Relaxed structures: F-43m BAs(111)A on P63/mmc BN(0001)

4 cells of BAs(111)A on 7 of BN(0001), with [10-1] along [5-4-10]; the film is strained by −2.1% and −2.1% in the plane and +0.5% along its normal. The learned potential PET-MAD placed the film on the substrate, for up to three pairs of terminations. DFT then relaxed up to 6 Å on each side of the interface, with the rest of the substrate held and the rest of the film rigid, and the same atoms of each slab alone.

The interface (32 As, 74 B and 42 N atoms), relaxed in r2SCAN+rVV10:
148
Lattice="-1.2511 6.5011 0 -5.0046 -4.3341 0 0 0 53.76" pbc="T T F"
B -4.988 -2.889 6.712
N -4.988 -1.444 6.712
N -2.486 -1.444 6.712
B -3.737 -0.722 6.712
B -1.234 -0.722 6.712
N -3.737 0.723 6.712
N -1.235 0.723 6.712
B -4.988 1.445 6.712
B -2.486 1.445 6.712
N -4.988 2.89 6.712
N -2.486 2.89 6.712
B -3.737 3.612 6.712
B -1.234 3.612 6.712
N -1.235 5.057 6.712
N -5.014 -2.898 10.035
B -5.014 -1.454 10.035
B -2.512 -1.454 10.035
N -3.763 -0.732 10.035
N -1.261 -0.731 10.035
B -3.763 0.713 10.035
B -1.261 0.713 10.035
N -5.014 1.436 10.035
N -2.512 1.436 10.035
B -5.014 2.88 10.035
B -2.512 2.88 10.035
N -3.763 3.603 10.035
N -1.261 3.603 10.035
B -1.261 5.047 10.035
B -5.005 -2.889 13.404
N -5.005 -1.445 13.404
N -2.502 -1.445 13.404
B -3.753 -0.722 13.404
B -1.251 -0.722 13.404
N -3.753 0.722 13.404
N -1.251 0.722 13.404
B -5.005 1.445 13.404
B -2.502 1.445 13.404
N -5.005 2.889 13.404
N -2.502 2.889 13.404
B -3.753 3.612 13.404
B -1.251 3.612 13.404
N -1.251 5.056 13.404
N -5.005 -2.889 16.639
B -5.005 -1.445 16.639
B -2.502 -1.445 16.639
N -3.753 -0.722 16.639
N -1.251 -0.722 16.639
B -3.753 0.722 16.639
B -1.251 0.722 16.639
N -5.005 1.445 16.639
N -2.502 1.445 16.639
B -5.005 2.889 16.639
B -2.502 2.889 16.639
N -3.753 3.612 16.639
N -1.251 3.612 16.639
B -1.251 5.056 16.639
B -4.995 -2.863 19.966
N -4.995 -1.418 19.966
N -2.493 -1.418 19.966
B -3.744 -0.696 19.966
B -1.241 -0.696 19.966
N -3.744 0.749 19.966
N -1.241 0.749 19.965
B -4.995 1.471 19.966
B -2.492 1.471 19.966
N -4.995 2.916 19.965
N -2.493 2.916 19.965
B -3.744 3.638 19.966
B -1.241 3.638 19.966
N -1.241 5.083 19.965
N -4.998 -2.834 23.277
B -5 -1.39 23.282
B -2.496 -1.391 23.271
N -3.747 -0.668 23.285
N -1.245 -0.667 23.263
B -3.747 0.777 23.283
B -1.245 0.777 23.274
N -4.999 1.5 23.283
N -2.496 1.499 23.282
B -4.998 2.945 23.274
B -2.496 2.945 23.281
N -3.748 3.667 23.265
N -1.245 3.667 23.276
B -1.246 5.11 23.276
B -4.358 -1.915 26.642
B -1.749 0.344 26.643
B -5.014 1.472 26.632
As -1.306 2.252 26.732
As -4.18 3.246 26.736
As -1.884 5.236 26.734
As -3.707 -0.032 26.907
B -1.209 2.145 28.891
B -4.318 3.222 28.893
B -1.831 5.373 28.891
B -3.704 -0.03 29.011
As -4.956 -3.644 29.585
As -2.444 -1.487 29.622
As -5.595 -0.396 29.622
As -3.073 1.79 29.622
B -4.955 -3.644 31.682
B -2.452 -1.477 31.682
B -5.58 -0.393 31.682
B -3.078 1.774 31.682
As -4.33 -1.838 32.388
As -1.827 0.329 32.388
As -4.955 1.413 32.388
As -2.453 3.58 32.388
B -4.329 -1.838 34.456
B -1.827 0.329 34.456
B -4.955 1.413 34.456
B -2.452 3.58 34.456
As -3.704 -0.032 35.163
As -1.202 2.135 35.163
As -4.33 3.219 35.163
As -1.827 5.386 35.163
B -3.704 -0.032 37.231
B -1.201 2.135 37.231
B -4.329 3.219 37.231
B -1.827 5.386 37.231
As -4.955 -3.644 37.937
As -2.453 -1.477 37.937
As -5.581 -0.393 37.937
As -3.079 1.774 37.937
B -4.955 -3.644 40.006
B -2.452 -1.477 40.006
B -5.58 -0.393 40.006
B -3.078 1.774 40.006
As -4.33 -1.838 40.712
As -1.827 0.329 40.712
As -4.955 1.413 40.712
As -2.453 3.58 40.712
B -4.346 -1.816 42.765
B -1.826 0.329 42.814
B -4.963 1.387 42.764
B -2.424 3.586 42.764
As -4.329 3.22 43.328
As -3.713 -0.031 43.529
As -1.199 2.146 43.528
As -1.821 5.38 43.528
B -4.33 3.223 45.269
B -3.793 -0.047 45.656
B -1.172 2.224 45.655
B -1.768 5.317 45.655
As -4.93 -3.636 46.267
As -2.464 -1.502 46.272
As -3.098 1.799 46.272
As -5.582 -0.389 46.574
B -4.335 3.219 47.031

The strained slab of F-43m BAs(111)A alone (32 As and 32 B atoms), relaxed in r2SCAN+rVV10:
64
Lattice="-1.2511 6.5011 0 -5.0046 -4.3341 0 0 0 33.6" pbc="T T F"
B -4.357 -1.923 6.624
B -1.748 0.336 6.626
B -5.01 1.465 6.627
As -1.304 2.243 6.716
As -4.179 3.239 6.716
As -1.879 5.231 6.72
As -3.705 -0.04 6.889
B -1.211 2.136 8.878
B -4.317 3.213 8.877
B -1.833 5.363 8.879
B -3.705 -0.04 8.995
As -4.956 -3.653 9.568
As -2.445 -1.496 9.607
As -5.595 -0.405 9.607
As -3.074 1.78 9.606
B -4.957 -3.653 11.666
B -2.454 -1.486 11.666
B -5.582 -0.403 11.666
B -3.08 1.764 11.666
As -4.332 -1.847 12.372
As -1.829 0.32 12.372
As -4.957 1.403 12.372
As -2.455 3.57 12.372
B -4.331 -1.847 14.44
B -1.829 0.32 14.44
B -4.957 1.403 14.44
B -2.454 3.57 14.44
As -3.706 -0.042 15.147
As -1.204 2.126 15.147
As -4.332 3.209 15.147
As -1.829 5.376 15.147
B -3.705 -0.042 17.215
B -1.203 2.126 17.215
B -4.331 3.209 17.215
B -1.829 5.376 17.215
As -4.957 -3.653 17.921
As -2.455 -1.486 17.921
As -5.583 -0.403 17.921
As -3.081 1.764 17.921
B -4.957 -3.653 19.989
B -2.454 -1.486 19.989
B -5.582 -0.403 19.989
B -3.08 1.764 19.989
As -4.332 -1.847 20.696
As -1.829 0.32 20.696
As -4.957 1.403 20.696
As -2.455 3.57 20.696
B -4.348 -1.826 22.749
B -4.965 1.378 22.748
B -2.426 3.576 22.748
B -1.828 0.319 22.798
As -4.331 3.211 23.312
As -3.715 -0.04 23.513
As -1.201 2.136 23.512
As -1.823 5.37 23.512
B -4.332 3.214 25.253
B -3.795 -0.056 25.64
B -1.173 2.214 25.639
B -1.77 5.308 25.639
As -4.932 -3.646 26.251
As -2.466 -1.512 26.256
As -3.1 1.79 26.256
As -5.584 -0.398 26.558
B -4.337 3.209 27.015

The interface (32 As, 74 B and 42 N atoms), relaxed in r2SCAN+rVV10:
148
Lattice="-1.2511 6.5011 0 -5.0046 -4.3341 0 0 0 56" pbc="T T F"
B -4.988 -2.889 7.118
N -4.988 -1.444 7.118
N -2.486 -1.444 7.118
B -3.737 -0.722 7.118
B -1.234 -0.722 7.118
N -3.737 0.723 7.118
N -1.235 0.723 7.118
B -4.988 1.445 7.118
B -2.486 1.445 7.118
N -4.988 2.89 7.118
N -2.486 2.89 7.118
B -3.737 3.612 7.118
B -1.234 3.612 7.118
N -1.235 5.057 7.118
N -5.014 -2.898 10.441
B -5.014 -1.454 10.441
B -2.512 -1.454 10.441
N -3.763 -0.732 10.441
N -1.261 -0.731 10.441
B -3.763 0.713 10.441
B -1.261 0.713 10.441
N -5.014 1.436 10.441
N -2.512 1.436 10.441
B -5.014 2.88 10.441
B -2.512 2.88 10.441
N -3.763 3.603 10.441
N -1.261 3.603 10.441
B -1.261 5.047 10.441
B -5.005 -2.889 13.81
N -5.005 -1.445 13.81
N -2.502 -1.445 13.81
B -3.753 -0.722 13.81
B -1.251 -0.722 13.81
N -3.753 0.722 13.81
N -1.251 0.722 13.81
B -5.005 1.445 13.81
B -2.502 1.445 13.81
N -5.005 2.889 13.81
N -2.502 2.889 13.81
B -3.753 3.612 13.81
B -1.251 3.612 13.81
N -1.251 5.056 13.81
N -5.005 -2.889 17.045
B -5.005 -1.445 17.045
B -2.502 -1.445 17.045
N -3.753 -0.722 17.045
N -1.251 -0.722 17.045
B -3.753 0.722 17.045
B -1.251 0.722 17.045
N -5.005 1.445 17.045
N -2.502 1.445 17.045
B -5.005 2.889 17.045
B -2.502 2.889 17.045
N -3.753 3.612 17.045
N -1.251 3.612 17.045
B -1.251 5.056 17.045
B -5.003 -2.907 20.376
N -5.003 -1.462 20.375
N -2.501 -1.462 20.377
B -3.752 -0.74 20.376
B -1.25 -0.74 20.376
N -3.752 0.705 20.376
N -1.25 0.705 20.375
B -5.003 1.427 20.376
B -2.501 1.427 20.376
N -5.003 2.872 20.376
N -2.501 2.872 20.375
B -3.752 3.594 20.376
B -1.25 3.594 20.376
N -1.25 5.039 20.376
N -5.011 -2.931 23.672
B -5.013 -1.486 23.685
B -2.51 -1.486 23.709
N -3.761 -0.764 23.709
N -1.259 -0.763 23.709
B -3.761 0.681 23.697
B -1.258 0.682 23.684
N -5.012 1.404 23.709
N -2.511 1.403 23.672
B -5.011 2.849 23.696
B -2.509 2.847 23.685
N -3.76 3.57 23.709
N -1.259 3.571 23.674
B -1.259 5.015 23.697
As -1.253 2.099 26.882
B -4.596 -1.914 28.392
B -1.806 0.502 28.393
B -2.36 3.378 28.392
B -5.006 1.378 28.751
As -3.732 -0.094 28.938
As -4.369 3.218 28.938
As -1.913 5.344 28.938
As -1.252 2.101 29.503
B -3.752 -0.071 31.14
B -4.379 3.188 31.14
B -1.883 5.349 31.139
B -1.252 2.1 31.449
As -4.986 -3.703 31.919
As -2.504 -1.512 31.858
As -5.621 -0.399 31.919
As -3.16 1.732 31.919
B -5.006 -3.68 33.977
B -2.504 -1.513 33.977
B -5.632 -0.429 33.977
B -3.13 1.738 33.977
As -4.381 -1.874 34.684
As -1.879 0.293 34.684
As -5.007 1.377 34.684
As -2.505 3.544 34.684
B -4.381 -1.874 36.752
B -1.879 0.293 36.752
B -5.006 1.377 36.752
B -2.504 3.544 36.752
As -3.756 -0.068 37.458
As -1.254 2.099 37.458
As -4.381 3.183 37.458
As -1.879 5.35 37.458
B -3.755 -0.068 39.526
B -1.253 2.099 39.526
B -4.381 3.183 39.526
B -1.878 5.35 39.526
As -5.007 -3.68 40.233
As -2.505 -1.513 40.233
As -5.633 -0.429 40.233
As -3.13 1.738 40.233
B -5.006 -3.68 42.301
B -2.504 -1.513 42.301
B -5.632 -0.429 42.301
B -3.13 1.738 42.301
As -4.381 -1.874 43.007
As -1.879 0.293 43.007
As -5.007 1.377 43.007
As -2.505 3.544 43.007
B -2.503 3.544 44.962
B -4.378 -1.868 45.116
B -1.884 0.291 45.118
B -5.001 1.372 45.118
As -3.757 -0.068 45.829
As -1.281 2.132 45.791
As -4.341 3.193 45.792
As -1.894 5.312 45.793
B -1.811 2.748 47.677
B -3.54 3.347 47.68
B -2.158 4.546 47.68
B -3.756 -0.072 47.87
As -2.531 -1.478 48.889
As -5.593 -0.418 48.883
As -3.147 1.698 48.879

The strained slab of F-43m BAs(111)A alone (32 As and 32 B atoms), relaxed in r2SCAN+rVV10:
64
Lattice="-1.2511 6.5011 0 -5.0046 -4.3341 0 0 0 35.84" pbc="T T F"
As -1.252 2.096 6.903
B -4.601 -1.92 8.424
B -1.804 0.502 8.423
B -2.356 3.37 8.424
B -5.005 1.373 8.789
As -3.73 -0.1 8.973
As -4.368 3.213 8.972
As -1.914 5.339 8.973
As -1.252 2.095 9.539
B -3.752 -0.077 11.173
B -4.379 3.182 11.173
B -1.884 5.344 11.173
B -1.253 2.094 11.483
As -2.504 -1.518 11.893
As -4.986 -3.709 11.954
As -5.622 -0.405 11.953
As -3.161 1.727 11.954
B -5.008 -3.688 14.013
B -2.506 -1.521 14.013
B -5.634 -0.437 14.013
B -3.131 1.73 14.013
As -4.383 -1.882 14.719
As -1.881 0.285 14.719
As -5.009 1.368 14.719
As -2.507 3.536 14.719
B -4.383 -1.882 16.787
B -1.88 0.285 16.787
B -5.008 1.369 16.787
B -2.506 3.536 16.787
As -3.758 -0.076 17.494
As -1.255 2.091 17.494
As -4.383 3.174 17.494
As -1.881 5.341 17.494
B -3.757 -0.076 19.562
B -1.255 2.091 19.562
B -4.383 3.174 19.562
B -1.88 5.341 19.562
As -5.009 -3.688 20.268
As -2.507 -1.521 20.268
As -5.634 -0.437 20.268
As -3.132 1.73 20.268
B -5.008 -3.688 22.336
B -2.506 -1.521 22.336
B -5.634 -0.437 22.336
B -3.131 1.73 22.336
As -4.383 -1.882 23.043
As -1.881 0.285 23.043
As -5.009 1.368 23.043
As -2.507 3.536 23.043
B -2.505 3.536 24.997
B -4.38 -1.876 25.152
B -1.886 0.283 25.153
B -5.003 1.364 25.154
As -1.283 2.124 25.826
As -4.343 3.185 25.827
As -1.895 5.304 25.828
As -3.759 -0.076 25.864
B -1.812 2.74 27.713
B -3.542 3.339 27.716
B -2.16 4.538 27.716
B -3.758 -0.08 27.906
As -2.533 -1.486 28.924
As -5.595 -0.426 28.918
As -3.149 1.69 28.915
